Relaxed structures from a DFT study of the etch step (*O)2Si(OH)2 + H2O(g) → (*O)Si(OH)3 + *OH (H2O breaking the Si-O back bond) on amorphous SiO2 with 4.1 OH per nm²

They can include metastable forms and reference structures, such as a clean host or a free molecule. Learned potentials proposed many of the starting structures, and made any amorphous part.

A slab (H14O61Si29), relaxed in r2SCAN+rVV10 with the first 34 atoms held:
104
Lattice="12.0481 0 0 -0.1842 12.0409 0 0 0 25" pbc="T T F"
H 6.495 8.504 6
H 1.397 2.37 6.221
H 5.891 4.253 6.189
H 11.44 11.547 6.235
O 0.269 11.591 6.618
O 0.771 2.226 6.933
O 8.161 3.645 7.092
H 10.633 4.226 7.212
Si 6.606 3.958 7.436
Si 6.571 8.685 7.449
Si 0.771 0.764 7.654
O 7.192 10.182 7.744
H 2.94 4.14 7.884
Si 9.444 3.98 8.027
O 5.941 2.668 8.148
O 7.549 7.546 8.092
O 5.076 8.57 8.086
O 2.237 0.405 8.21
O 6.488 5.182 8.481
O 9.145 0.083 8.704
O 11.695 0.874 8.784
O 9.067 5.368 8.81
O 3.884 10.753 8.875
O 9.703 2.679 8.951
Si 7.654 6.183 8.968
Si 7.948 10.878 9.001
Si 3.326 0.06 9.347
Si 10.2 1.178 9.301
Si 4.285 9.267 9.312
O 8.806 9.659 9.647
O 2.968 8.441 9.835
O 6.863 11.426 10.101
O 5.329 9.28 10.562
O 2.308 11.819 10.685
Si 3.011 4.301 9.332
O 3.023 5.896 9.465
O 4.472 1.161 9.658
Si 5.358 2.514 9.66
O 4.378 3.742 9.989
O 1.797 3.613 10.159
O 7.312 6.457 10.518
Si 2.854 7.024 10.578
O 6.536 2.615 10.779
O 10.343 1.097 10.901
Si 9.183 9.475 11.22
O 1.413 6.797 11.284
O 10.66 10.025 11.487
O 11.727 3.271 11.558
O 4.136 7.036 11.587
Si 1.294 3.326 11.676
O 9.008 7.966 11.74
Si 7.097 11.501 11.704
O 9.039 3.177 11.769
Si 10.45 2.359 11.923
Si 4.985 8.392 11.92
O 7.968 0.864 12.044
Si 7.607 2.438 11.98
Si 7.68 7.057 11.965
Si 1.999 0.301 12.13
O 8.143 10.347 12.113
O 1.968 1.934 12.212
O 0.306 11.843 12.338
O 6.419 7.943 12.522
O 1.672 4.589 12.653
O 5.847 11.373 12.727
Si 1.151 6.137 12.75
Si 11.423 10.615 12.782
O 4.018 9.26 12.882
O 8.011 5.902 13.024
O 11.677 6.195 13.312
O 0.286 9.385 13.293
O 2.737 11.615 13.253
O 10.719 1.808 13.406
O 7.063 2.772 13.471
O 1.927 7.188 13.737
O 10.352 11.228 13.857
Si 3.358 10.286 13.952
Si 1.137 8.493 14.347
H 7.889 10.259 14.323
Si 5.918 11.342 14.376
Si 10.282 0.684 14.477
Si 8.542 5.705 14.547
O 9.337 4.284 14.715
O 8.736 1.018 14.829
Si 7.365 1.895 14.822
O 9.659 6.86 14.846
Si 11.254 6.562 14.874
O 2.288 9.492 14.884
O 7.103 10.345 14.876
O 4.541 10.738 14.945
O 6.196 0.795 14.962
H 8.92 3.737 15.403
O 0.041 7.878 15.368
O 7.321 5.671 15.598
H 11.175 4.564 15.683
H 6.44 8.751 15.654
O 11.203 0.731 15.802
H 6.782 6.49 15.751
O 11.684 5.361 15.869
H 5.086 8.072 15.929
H 7.01 3.77 16.048
O 6.034 7.941 16.007
O 7.433 2.895 16.093
H 11.044 1.393 16.475

A slab (H14O61Si29), relaxed in r2SCAN+rVV10 with the first 34 atoms held:
104
Lattice="12.0481 0 0 -0.1842 12.0409 0 0 0 25" pbc="T T F"
H 6.495 8.504 6
H 1.397 2.37 6.221
H 5.891 4.253 6.189
H 11.44 11.547 6.235
O 0.269 11.591 6.618
O 0.771 2.226 6.933
O 8.161 3.645 7.092
H 10.633 4.226 7.212
Si 6.606 3.958 7.436
Si 6.571 8.685 7.449
Si 0.771 0.764 7.654
O 7.192 10.182 7.744
H 2.94 4.14 7.884
Si 9.444 3.98 8.027
O 5.941 2.668 8.148
O 7.549 7.546 8.092
O 5.076 8.57 8.086
O 2.237 0.405 8.21
O 6.488 5.182 8.481
O 9.145 0.083 8.704
O 11.695 0.874 8.784
O 9.067 5.368 8.81
O 3.884 10.753 8.875
O 9.703 2.679 8.951
Si 7.654 6.183 8.968
Si 7.948 10.878 9.001
Si 3.326 0.06 9.347
Si 10.2 1.178 9.301
Si 4.285 9.267 9.312
O 8.806 9.659 9.647
O 2.968 8.441 9.835
O 6.863 11.426 10.101
O 5.329 9.28 10.562
O 2.308 11.819 10.685
Si 3.011 4.295 9.331
O 3.013 5.892 9.462
O 4.471 1.164 9.661
Si 5.366 2.515 9.67
O 4.378 3.743 9.988
O 1.797 3.605 10.159
O 7.324 6.418 10.54
Si 2.855 7.022 10.573
O 6.529 2.634 10.808
O 10.352 1.093 10.903
Si 9.209 9.469 11.206
O 1.411 6.79 11.283
O 10.71 9.971 11.454
O 11.725 3.271 11.57
O 4.135 7.032 11.582
Si 1.292 3.312 11.672
O 9.01 7.956 11.71
Si 7.119 11.477 11.713
O 9.045 3.173 11.792
Si 10.451 2.347 11.931
Si 4.96 8.408 11.913
O 7.96 0.86 12.021
Si 7.607 2.43 12.009
Si 7.658 7.094 11.965
Si 2.01 0.29 12.134
O 8.204 10.361 12.091
O 1.954 1.922 12.216
O 0.334 11.789 12.339
O 6.407 8.004 12.49
O 1.681 4.572 12.656
Si 1.178 6.122 12.744
O 3.96 9.263 12.846
Si 11.445 10.562 12.761
O 5.895 11.297 12.761
O 7.946 6.08 13.189
O 11.707 6.152 13.344
O 0.256 9.306 13.318
O 2.754 11.632 13.265
O 10.726 1.803 13.42
O 7.126 2.747 13.521
O 1.962 7.16 13.731
O 10.385 11.183 13.83
Si 3.365 10.29 13.95
Si 1.181 8.462 14.35
Si 5.96 11.277 14.416
Si 10.297 0.639 14.458
Si 8.231 6.508 14.741
O 8.734 0.886 14.772
Si 11.196 6.623 14.827
O 9.709 7.23 14.78
Si 7.403 1.837 14.867
O 2.279 9.507 14.878
O 7.092 10.243 14.93
O 4.551 10.699 14.936
O 6.23 0.733 14.984
H 7.022 8.403 15.093
H 7.94 10.506 15.33
O 7.132 7.478 15.38
O 0.134 7.795 15.409
O 8.331 5.171 15.663
H 9.916 9.545 15.717
O 11.219 0.835 15.773
O 11.111 5.345 15.838
H 11.809 4.687 15.864
H 7.572 3.705 16.042
H 9.237 4.974 15.951
O 7.394 2.754 16.172
O 9.501 10.187 16.307
H 11.112 0.145 16.435
H 9.212 9.669 17.067

A slab (H14O61Si29), relaxed in r2SCAN+rVV10 with the first 34 atoms held:
104
Lattice="12.0481 0 0 -0.1842 12.0409 0 0 0 25" pbc="T T F"
H 6.495 8.504 6
H 1.397 2.37 6.221
H 5.891 4.253 6.189
H 11.44 11.547 6.235
O 0.269 11.591 6.618
O 0.771 2.226 6.933
O 8.161 3.645 7.092
H 10.633 4.226 7.212
Si 6.606 3.958 7.436
Si 6.571 8.685 7.449
Si 0.771 0.764 7.654
O 7.192 10.182 7.744
H 2.94 4.14 7.884
Si 9.444 3.98 8.027
O 5.941 2.668 8.148
O 7.549 7.546 8.092
O 5.076 8.57 8.086
O 2.237 0.405 8.21
O 6.488 5.182 8.481
O 9.145 0.083 8.704
O 11.695 0.874 8.784
O 9.067 5.368 8.81
O 3.884 10.753 8.875
O 9.703 2.679 8.951
Si 7.654 6.183 8.968
Si 7.948 10.878 9.001
Si 3.326 0.06 9.347
Si 10.2 1.178 9.301
Si 4.285 9.267 9.312
O 8.806 9.659 9.647
O 2.968 8.441 9.835
O 6.863 11.426 10.101
O 5.329 9.28 10.562
O 2.308 11.819 10.685
Si 3.009 4.3 9.332
O 3.007 5.894 9.474
O 4.471 1.165 9.662
Si 5.362 2.517 9.665
O 4.379 3.747 9.986
O 1.8 3.602 10.16
O 7.329 6.399 10.547
Si 2.845 7.026 10.584
O 6.535 2.641 10.793
O 10.357 1.093 10.902
Si 9.21 9.467 11.206
O 1.404 6.798 11.297
O 10.715 9.955 11.449
O 11.728 3.276 11.563
O 4.127 7.043 11.592
Si 1.295 3.32 11.676
O 9.006 7.952 11.706
Si 7.124 11.484 11.714
O 9.056 3.182 11.782
Si 10.46 2.352 11.922
Si 4.957 8.414 11.916
O 7.973 0.87 12.003
Si 7.617 2.437 11.983
Si 7.656 7.091 11.964
Si 2.009 0.293 12.133
O 8.208 10.365 12.09
O 1.951 1.925 12.218
O 0.332 11.789 12.323
O 6.409 8.006 12.478
O 1.675 4.58 12.655
Si 11.466 10.545 12.748
Si 1.166 6.129 12.762
O 5.908 11.334 12.776
O 3.983 9.282 12.862
O 7.933 6.105 13.225
O 0.294 9.307 13.303
O 2.746 11.635 13.267
O 10.735 1.797 13.411
O 11.696 6.182 13.354
O 7.13 2.763 13.493
O 1.971 7.157 13.744
O 10.404 11.166 13.816
Si 3.37 10.303 13.962
Si 10.292 0.61 14.415
Si 1.191 8.459 14.361
Si 5.963 11.327 14.434
O 8.738 0.885 14.733
Si 8.189 6.671 14.735
Si 7.43 1.859 14.833
Si 11.175 6.64 14.845
O 9.695 7.294 14.753
O 2.294 9.505 14.887
O 7.118 10.322 14.938
O 4.551 10.749 14.944
O 6.235 0.789 15.005
H 7.057 8.641 15.1
O 7.114 7.686 15.325
O 0.13 7.809 15.41
H 7.913 10.54 15.479
O 11.163 0.626 15.792
O 8.161 5.403 15.799
O 11.164 5.362 15.836
H 7.731 3.756 15.903
H 9.75 9.499 15.991
O 7.546 2.821 16.106
H 10.294 5.09 16.146
H 11.18 1.435 16.309
O 9.307 10.226 16.446
H 9.986 10.907 16.546
H 7.699 5.666 16.604

A slab (H14O61Si29), relaxed in r2SCAN+rVV10 with the first 34 atoms held:
104
Lattice="12.0481 0 0 -0.1842 12.0409 0 0 0 25" pbc="T T F"
H 6.495 8.504 6
H 1.397 2.37 6.221
H 5.891 4.253 6.189
H 11.44 11.547 6.235
O 0.269 11.591 6.618
O 0.771 2.226 6.933
O 8.161 3.645 7.092
H 10.633 4.226 7.212
Si 6.606 3.958 7.436
Si 6.571 8.685 7.449
Si 0.771 0.764 7.654
O 7.192 10.182 7.744
H 2.94 4.14 7.884
Si 9.444 3.98 8.027
O 5.941 2.668 8.148
O 7.549 7.546 8.092
O 5.076 8.57 8.086
O 2.237 0.405 8.21
O 6.488 5.182 8.481
O 9.145 0.083 8.704
O 11.695 0.874 8.784
O 9.067 5.368 8.81
O 3.884 10.753 8.875
O 9.703 2.679 8.951
Si 7.654 6.183 8.968
Si 7.948 10.878 9.001
Si 3.326 0.06 9.347
Si 10.2 1.178 9.301
Si 4.285 9.267 9.312
O 8.806 9.659 9.647
O 2.968 8.441 9.835
O 6.863 11.426 10.101
O 5.329 9.28 10.562
O 2.308 11.819 10.685
Si 3.01 4.3 9.333
O 3.006 5.896 9.463
O 4.471 1.166 9.66
Si 5.364 2.517 9.671
O 4.381 3.749 9.988
O 1.805 3.61 10.172
O 7.278 6.436 10.517
Si 2.844 7.023 10.578
O 6.515 2.629 10.829
O 10.338 1.086 10.902
Si 9.196 9.447 11.216
O 1.403 6.793 11.289
O 11.706 3.276 11.531
O 10.691 9.935 11.519
O 4.132 7.031 11.578
Si 1.271 3.321 11.676
O 8.973 7.929 11.691
Si 7.112 11.482 11.702
O 9.034 3.171 11.792
Si 10.444 2.352 11.915
Si 4.951 8.407 11.91
O 7.95 0.859 12.047
Si 7.6 2.431 12.024
Si 7.628 7.07 11.955
Si 2 0.283 12.139
O 8.19 10.357 12.1
O 1.921 1.919 12.218
O 0.331 11.758 12.353
O 6.394 8.003 12.511
O 1.624 4.582 12.67
O 5.864 11.306 12.713
Si 1.154 6.149 12.765
O 3.955 9.271 12.837
Si 11.448 10.534 12.815
O 7.824 5.958 13.101
O 2.763 11.64 13.271
O 10.743 1.811 13.399
O 11.689 6.247 13.367
O 0.296 9.305 13.363
O 7.13 2.761 13.548
O 2 7.167 13.721
O 10.397 11.191 13.885
Si 3.382 10.297 13.952
H 5.47 4.64 14.185
Si 1.238 8.456 14.386
H 8.009 10.334 14.413
Si 5.97 11.266 14.363
Si 10.329 0.67 14.46
O 9.827 7.795 14.513
O 5.663 5.469 14.631
Si 7.194 5.974 14.62
O 8.765 0.898 14.774
Si 11.1 6.871 14.775
O 7.143 10.242 14.829
O 6.24 0.715 14.934
Si 7.415 1.816 14.888
O 2.327 9.513 14.905
O 4.591 10.677 14.931
H 8.973 7.743 14.991
H 6.895 8.261 14.961
O 7.311 7.454 15.297
O 0.232 7.78 15.462
O 8.114 5.038 15.569
H 9.067 5.224 15.688
O 11.268 0.936 15.75
O 10.69 5.651 15.786
H 11.342 4.989 16.025
O 7.362 2.668 16.229
H 7.626 3.611 16.151
H 11.222 0.336 16.496

A slab (H14O61Si29), relaxed in r2SCAN+rVV10 with the first 34 atoms held:
104
Lattice="12.0481 0 0 -0.1842 12.0409 0 0 0 25" pbc="T T F"
H 6.495 8.504 6
H 1.397 2.37 6.221
H 5.891 4.253 6.189
H 11.44 11.547 6.235
O 0.269 11.591 6.618
O 0.771 2.226 6.933
O 8.161 3.645 7.092
H 10.633 4.226 7.212
Si 6.606 3.958 7.436
Si 6.571 8.685 7.449
Si 0.771 0.764 7.654
O 7.192 10.182 7.744
H 2.94 4.14 7.884
Si 9.444 3.98 8.027
O 5.941 2.668 8.148
O 7.549 7.546 8.092
O 5.076 8.57 8.086
O 2.237 0.405 8.21
O 6.488 5.182 8.481
O 9.145 0.083 8.704
O 11.695 0.874 8.784
O 9.067 5.368 8.81
O 3.884 10.753 8.875
O 9.703 2.679 8.951
Si 7.654 6.183 8.968
Si 7.948 10.878 9.001
Si 3.326 0.06 9.347
Si 10.2 1.178 9.301
Si 4.285 9.267 9.312
O 8.806 9.659 9.647
O 2.968 8.441 9.835
O 6.863 11.426 10.101
O 5.329 9.28 10.562
O 2.308 11.819 10.685
Si 3.01 4.3 9.334
O 3.004 5.896 9.464
O 4.471 1.166 9.66
Si 5.364 2.517 9.671
O 4.382 3.75 9.988
O 1.805 3.61 10.173
O 7.278 6.436 10.517
Si 2.843 7.023 10.579
O 6.515 2.628 10.829
O 10.338 1.086 10.902
Si 9.197 9.446 11.216
O 1.403 6.794 11.291
O 11.706 3.276 11.53
O 10.692 9.935 11.516
O 4.132 7.031 11.578
Si 1.271 3.321 11.677
O 8.974 7.929 11.691
Si 7.112 11.481 11.702
O 9.034 3.17 11.794
Si 10.445 2.351 11.916
Si 4.951 8.407 11.91
O 7.951 0.858 12.048
Si 7.6 2.429 12.026
Si 7.628 7.069 11.955
Si 2 0.283 12.139
O 8.19 10.356 12.1
O 1.921 1.919 12.219
O 0.332 11.759 12.352
O 6.395 8.003 12.511
O 1.623 4.583 12.671
O 5.864 11.305 12.712
Si 1.153 6.15 12.767
O 3.956 9.27 12.838
Si 11.449 10.534 12.812
O 7.825 5.957 13.1
O 2.763 11.64 13.271
O 10.746 1.809 13.398
O 11.688 6.247 13.369
O 0.297 9.305 13.36
O 7.129 2.758 13.549
O 1.998 7.166 13.724
O 10.395 11.189 13.88
Si 3.382 10.297 13.952
H 5.482 4.625 14.175
Si 1.237 8.458 14.386
H 8.006 10.322 14.399
Si 5.971 11.262 14.363
Si 10.332 0.668 14.459
O 9.821 7.788 14.514
O 5.667 5.452 14.627
Si 7.195 5.968 14.619
O 8.769 0.9 14.777
Si 11.1 6.871 14.777
O 7.144 10.236 14.825
O 6.244 0.71 14.936
Si 7.417 1.814 14.89
O 2.327 9.514 14.905
O 4.591 10.677 14.931
H 8.972 7.738 15.001
H 6.892 8.254 14.959
O 7.302 7.446 15.3
O 0.229 7.786 15.462
O 8.119 5.034 15.566
O 11.276 0.927 15.747
H 9.071 5.223 15.688
O 10.692 5.653 15.791
H 11.347 4.996 16.039
O 7.362 2.666 16.231
H 7.628 3.608 16.152
H 11.224 0.327 16.492

A slab (H14O61Si29), relaxed in r2SCAN+rVV10 with the first 34 atoms held:
104
Lattice="12.0481 0 0 -0.1842 12.0409 0 0 0 25" pbc="T T F"
H 6.495 8.504 6
H 1.397 2.37 6.221
H 5.891 4.253 6.189
H 11.44 11.547 6.235
O 0.269 11.591 6.618
O 0.771 2.226 6.933
O 8.161 3.645 7.092
H 10.633 4.226 7.212
Si 6.606 3.958 7.436
Si 6.571 8.685 7.449
Si 0.771 0.764 7.654
O 7.192 10.182 7.744
H 2.94 4.14 7.884
Si 9.444 3.98 8.027
O 5.941 2.668 8.148
O 7.549 7.546 8.092
O 5.076 8.57 8.086
O 2.237 0.405 8.21
O 6.488 5.182 8.481
O 9.145 0.083 8.704
O 11.695 0.874 8.784
O 9.067 5.368 8.81
O 3.884 10.753 8.875
O 9.703 2.679 8.951
Si 7.654 6.183 8.968
Si 7.948 10.878 9.001
Si 3.326 0.06 9.347
Si 10.2 1.178 9.301
Si 4.285 9.267 9.312
O 8.806 9.659 9.647
O 2.968 8.441 9.835
O 6.863 11.426 10.101
O 5.329 9.28 10.562
O 2.308 11.819 10.685
Si 3.012 4.299 9.334
O 3.001 5.895 9.468
O 4.47 1.166 9.661
Si 5.367 2.517 9.674
O 4.384 3.75 9.984
O 1.808 3.608 10.176
O 7.276 6.43 10.52
Si 2.844 7.024 10.581
O 6.518 2.625 10.831
O 10.347 1.084 10.9
Si 9.193 9.443 11.217
O 1.407 6.798 11.301
O 11.71 3.276 11.537
O 10.693 9.917 11.517
O 4.131 7.037 11.582
Si 1.274 3.319 11.679
O 8.966 7.925 11.691
Si 7.118 11.488 11.701
O 9.042 3.176 11.773
Si 10.445 2.351 11.911
Si 4.947 8.412 11.91
O 7.968 0.861 12.032
Si 7.61 2.433 12.023
Si 7.616 7.074 11.955
Si 1.996 0.282 12.137
O 8.19 10.357 12.1
O 1.917 1.915 12.222
O 0.329 11.75 12.342
O 6.392 8.019 12.509
O 1.624 4.58 12.676
O 5.869 11.33 12.717
Si 1.16 6.145 12.772
O 3.957 9.278 12.842
Si 11.457 10.519 12.806
O 7.79 5.983 13.129
O 2.752 11.64 13.276
O 10.731 1.806 13.397
O 11.694 6.246 13.373
O 0.319 9.298 13.351
O 7.185 2.748 13.556
O 2.009 7.153 13.74
O 10.41 11.172 13.881
Si 3.381 10.303 13.955
Si 1.245 8.452 14.389
Si 5.967 11.29 14.366
Si 10.34 0.65 14.452
O 5.613 5.591 14.529
O 9.851 7.856 14.488
H 8.017 10.39 14.457
Si 7.149 6.073 14.632
O 8.774 0.845 14.779
Si 11.09 6.891 14.764
O 7.136 10.255 14.829
Si 7.452 1.811 14.889
H 8.984 7.802 14.945
O 2.335 9.508 14.914
O 4.589 10.695 14.931
O 6.253 0.731 14.956
H 6.976 8.389 14.963
H 5.059 5.614 15.31
O 7.355 7.557 15.292
O 0.232 7.783 15.464
O 7.997 5.125 15.638
O 11.292 0.917 15.734
H 8.95 5.31 15.763
O 10.625 5.684 15.769
H 11.214 4.939 15.912
H 7.632 3.632 16.119
O 7.47 2.669 16.228
H 11.262 0.298 16.466

A slab (H14O61Si29), relaxed in r2SCAN+rVV10 with the first 34 atoms held:
104
Lattice="12.0481 0 0 -0.1842 12.0409 0 0 0 25" pbc="T T F"
H 6.495 8.504 6
H 1.397 2.37 6.221
H 5.891 4.253 6.189
H 11.44 11.547 6.236
O 0.269 11.59 6.618
O 0.771 2.226 6.933
O 8.161 3.645 7.092
H 10.634 4.226 7.212
Si 6.606 3.958 7.436
Si 6.571 8.685 7.449
Si 0.771 0.764 7.654
O 7.192 10.182 7.744
H 2.94 4.14 7.884
Si 9.444 3.98 8.027
O 5.941 2.668 8.148
O 7.549 7.546 8.092
O 5.076 8.57 8.086
O 2.237 0.405 8.21
O 6.488 5.182 8.481
O 9.145 0.083 8.704
O 11.695 0.874 8.784
O 9.067 5.368 8.81
O 3.884 10.753 8.875
O 9.703 2.679 8.951
Si 7.654 6.183 8.968
Si 7.948 10.878 9
Si 3.326 0.06 9.346
Si 10.2 1.178 9.301
Si 4.285 9.267 9.312
O 8.806 9.659 9.647
O 2.968 8.441 9.835
O 6.863 11.426 10.101
O 5.329 9.28 10.562
O 2.308 11.819 10.685
Si 3.016 4.302 9.333
O 3.011 5.896 9.476
O 4.471 1.165 9.66
Si 5.363 2.516 9.665
O 4.387 3.75 9.988
O 1.811 3.602 10.162
O 7.27 6.502 10.484
Si 2.836 7.028 10.586
O 6.539 2.626 10.793
O 10.354 1.113 10.902
Si 9.173 9.464 11.226
O 1.383 6.793 11.279
O 11.722 3.306 11.533
O 10.655 9.986 11.527
O 4.112 7.047 11.599
Si 1.291 3.326 11.673
O 8.983 7.948 11.742
Si 7.104 11.513 11.708
O 9.05 3.218 11.784
Si 10.464 2.378 11.912
Si 7.642 7.057 11.943
Si 4.976 8.397 11.928
O 8.006 0.876 12.004
Si 7.615 2.436 11.991
Si 1.995 0.284 12.136
O 8.137 10.346 12.104
O 1.926 1.92 12.215
O 0.316 11.784 12.353
O 6.399 7.915 12.545
O 1.662 4.589 12.656
H 8.571 5.154 12.674
O 5.87 11.431 12.749
Si 1.14 6.14 12.755
Si 11.411 10.583 12.826
O 7.9 5.801 12.932
O 4.035 9.287 12.884
O 2.747 11.623 13.258
O 10.739 1.853 13.401
O 11.683 6.169 13.387
O 0.217 9.34 13.401
O 7.143 2.794 13.491
O 1.95 7.189 13.707
O 10.35 11.252 13.878
Si 3.387 10.304 13.969
Si 1.171 8.467 14.388
Si 5.948 11.395 14.409
Si 10.313 0.73 14.478
H 8.007 10.523 14.502
H 7.47 5.605 14.627
O 8.754 0.979 14.801
Si 7.429 1.942 14.879
O 2.306 9.501 14.88
O 7.132 10.384 14.883
O 4.563 10.785 14.949
O 6.24 0.848 14.994
Si 11.269 6.518 14.956
O 9.725 6.921 15.05
O 0.177 7.761 15.457
O 7.523 5.596 15.601
O 11.274 0.963 15.753
O 11.462 5.209 15.899
H 7.464 8.742 15.892
H 7.458 3.907 15.999
H 0.279 4.816 16.027
O 7.503 2.933 16.12
Si 8.547 6.733 16.198
O 7.854 8.138 16.534
H 11.133 0.457 16.555
H 9.759 5.462 17.549
O 9.163 6.213 17.597
